Relaxed point defects in Y3Al2Ga3O12 (Ia-3d)

Each is one defect in a periodic cell, named by the atoms that it adds and removes. Nearby atoms may have rearranged, and its site needn't be the most stable one. Unless it was free, the lattice is the bulk crystal's, which may come from another functional.

One O vacancy (Al8Ga12O47Y12), relaxed in r2SCAN:
79
Lattice="6.0783 6.0783 -6.0783 6.0783 6.0783 6.0783 6.0783 -6.0783 6.0783" pbc="T T T"
O 7.337 3.669 -3.368
Y 7.597 6.044 -2.979
Al 9.112 9.106 -3.039
O 9.459 4.819 -2.395
O 5.738 5.432 -1.782
Y 6.055 3.075 -1.517
O 8.485 2.702 -1.25
O 9.742 8.779 -1.256
O 3.673 3.353 -1.241
O 7.866 6.413 -0.636
O 11.526 4.309 -0.341
Al 6.076 0.001 0.011
Y 3.032 1.522 0.027
Ga 9.132 1.519 0.004
Y 9.117 4.557 0.007
Ga 9.118 7.598 0.009
O 5.431 1.783 0.339
O 6.725 4.295 0.346
O 11.526 10.364 0.31
O 7.867 0.34 0.628
O 10.376 6.416 0.643
O 1.708 -0.328 0.673
O 9.784 2.71 1.254
Ga 6.083 3.032 1.519
Y 12.157 3.144 1.54
Ga 12.157 9.121 1.522
O 5.766 -0.644 1.792
O 12.487 5.452 1.787
O 9.464 -1.244 2.4
O 3.37 1.243 2.403
O 8.793 4.82 2.392
O 7.343 2.401 2.7
O 4.815 3.664 2.7
O 10.895 8.48 2.701
Ga 10.796 0.135 2.782
Al 9.124 -3.016 3.045
Ga 4.575 -0.004 3.038
Al 9.126 3.029 3.048
Ga 7.606 6.083 3.001
Al 15.195 9.103 3.045
Y 7.668 -0.005 3.052
Y 10.625 6.098 3.058
Ga 13.671 6.085 3.056
O 13.389 2.369 3.349
O 7.336 -2.422 3.41
O 10.903 3.707 3.389
O 9.475 1.262 3.667
O 14.847 4.81 3.673
O 8.764 7.335 3.697
O 5.751 0.646 4.295
O 6.42 5.429 4.251
O 12.473 6.711 4.304
Y 6.075 3.004 4.545
Ga 6.069 -3.064 4.584
Ga 12.152 3.025 4.56
O 8.467 3.39 4.829
O 7.866 -0.327 5.447
O 16.458 6.396 5.44
O 10.343 5.748 5.478
O 12.793 4.289 5.743
O 6.628 -4.327 5.844
O 11.517 1.788 5.756
Y 9.141 1.518 6.041
Al 6.078 6.019 5.968
Ga 9.124 -1.515 6.068
Al 6.081 0.016 6.073
Al 12.146 -0.006 6.053
Ga 9.08 4.564 6.108
Y 15.187 4.555 6.104
O 6.718 1.787 6.416
O 10.375 -0.341 6.723
O 8.469 -2.695 7.333
O 14.549 2.697 7.346
O 9.746 3.375 7.344
Y 12.159 3.043 7.61
O 12.487 0.639 7.846
O 8.782 1.249 8.483
Y 10.625 -0.02 9.081
O 10.903 2.386 9.463
